Relaxed crystal structures

NdAuSn (P63mc), relaxed in PBE:
{"group": "P6_3mc", "cell": {"a": 4.784, "c": 7.689}, "sites": [["Nd", "2a", 0, 0, 0.25], ["Au", "2b", "1/3", "2/3", 0.0675], ["Sn", "2b", "1/3", "2/3", 0.4752]]}

SrHgSn (P63mc), relaxed in PBE:
{"group": "P6_3mc", "cell": {"a": 5.006, "c": 8.266}, "sites": [["Sr", "2a", 0, 0, 0.25], ["Hg", "2b", "1/3", "2/3", 0.0507], ["Sn", "2b", "1/3", "2/3", 0.4656]]}

LaAuSn (P63mc), relaxed in PBE:
{"group": "P6_3mc", "cell": {"a": 4.818, "c": 7.929}, "sites": [["La", "2a", 0, 0, 0.25], ["Au", "2b", "1/3", "2/3", 0.0572], ["Sn", "2b", "1/3", "2/3", 0.4735]]}

LiYSn (P63mc), relaxed in PBE:
{"group": "P6_3mc", "cell": {"a": 4.697, "c": 7.32}, "sites": [["Y", "2a", 0, 0, 0.25], ["Li", "2b", "1/3", "2/3", 0.0199], ["Sn", "2b", "1/3", "2/3", 0.4893]]}

LuCuSn (P63mc), relaxed in PBE:
{"group": "P6_3mc", "cell": {"a": 4.501, "c": 7.131}, "sites": [["Lu", "2a", 0, 0, 0.25], ["Cu", "2b", "1/3", "2/3", 0.0788], ["Sn", "2b", "1/3", "2/3", 0.4813]]}

SrPtSn3 (I4mm), relaxed in PBE:
{"group": "I4mm", "cell": {"a": 4.885, "c": 11.316}, "sites": [["Sr", "2a", 0, 0, 0], ["Pt", "2a", 0, 0, 0.648], ["Sn", "2a", 0, 0, 0.4163], ["Sn", "4b", 0, 0.5, 0.251]]}

YAgSn (P63mc), relaxed in PBE:
{"group": "P6_3mc", "cell": {"a": 4.74, "c": 7.428}, "sites": [["Y", "2a", 0, 0, 0.25], ["Ag", "2b", "1/3", "2/3", 0.0619], ["Sn", "2b", "1/3", "2/3", 0.4701]]}

YAuSn (P63mc), relaxed in PBE:
{"group": "P6_3mc", "cell": {"a": 4.709, "c": 7.472}, "sites": [["Y", "2a", 0, 0, 0.25], ["Au", "2b", "1/3", "2/3", 0.0777], ["Sn", "2b", "1/3", "2/3", 0.4758]]}
